Relaxed point defects in Sn5Te7 (C2/m)

Each is one defect in a periodic cell, named by the atoms that it adds and removes. Nearby atoms may have rearranged, and its site needn't be the most stable one. Unless it was free, the lattice is the bulk crystal's, which may come from another functional.

One interstitial N atom (NSn30Te42), relaxed in r2SCAN+rVV10 with the lattice free:
73
Lattice="-0.0284 -12.8841 0.0003 -14.0603 -0.0279 0.011 -17.8861 19.2909 -12.9292" pbc="T T T"
Sn -31.916 6.372 -12.909
Sn -24.903 12.818 -12.912
Sn -24.978 17.095 -12.918
Te -29.969 8.561 -12.378
Te -30.062 12.853 -12.38
Te -22.92 14.989 -12.375
Te -29.883 17.138 -12.357
Te -22.921 10.647 -12.347
Te -22.95 6.276 -12.16
Sn -20.891 12.875 -10.692
Sn -27.909 6.363 -10.607
Sn -20.823 8.563 -10.609
Sn -27.881 14.951 -10.606
Sn -27.771 10.63 -10.535
Sn -20.786 4.266 -10.362
Te -25.901 4.223 -10.113
Te -18.782 6.431 -10.075
Te -25.784 8.452 -10.138
Te -18.875 10.726 -10.142
Te -25.826 12.833 -10.109
Te -18.823 14.962 -10.107
Te -15.829 -0.058 -8.297
Te -22.818 2.07 -8.294
Te -15.839 4.226 -8.316
Te -22.834 6.373 -8.278
Te -15.836 8.538 -8.325
Te -22.804 10.67 -8.314
Sn -17.586 2.072 -7.266
Sn -10.498 -0.046 -7.234
Sn -10.485 4.23 -7.2
Sn -17.548 6.386 -7.224
Sn -10.492 8.562 -7.235
Sn -17.536 10.681 -7.221
Te -12.537 6.388 -6.661
Te -12.558 -2.195 -6.606
Te -12.514 2.094 -6.498
Te -19.527 -0.073 -6.374
Te -19.51 4.23 -6.408
Te -19.496 8.526 -6.394
Sn -21.535 -2.228 -5.67
Sn -14.462 -0.052 -5.658
Sn -14.451 4.251 -5.702
Sn -14.412 8.501 -5.71
Sn -21.508 2.083 -5.648
Sn -21.48 6.377 -5.648
Te -9.204 -4.356 -4.591
Te -16.142 -2.267 -4.564
Te -9.188 -0.048 -4.578
Te -16.167 2.124 -4.587
Te -9.16 4.266 -4.555
Te -16.147 6.382 -4.592
Te -13.021 -4.345 -2.924
Sn -4.101 -0.163 -2.864
Te -13.118 -8.607 -2.835
Te -6.109 -6.542 -2.787
Te -6.184 -2.224 -2.794
Te -13.095 -0.052 -2.809
Te -6.041 2.037 -2.777
Sn -11.09 -6.487 -2.265
Sn -4.125 -4.384 -2.307
Sn -11.068 -2.183 -2.29
Sn -11.108 2.111 -2.304
Sn -4.029 -8.651 -2.235
N -3.664 -0.384 -0.716
Te -2.022 -10.757 -0.55
Te -2.087 -6.484 -0.619
Te -9.074 -8.613 -0.507
Te -9.078 -4.337 -0.546
Te -2.231 -1.966 -0.45
Te -9.069 -0.003 -0.528
Sn -14.091 -4.3 -0.08
Sn -7.063 -10.751 -0.037
Sn -14.137 -8.646 -0.047
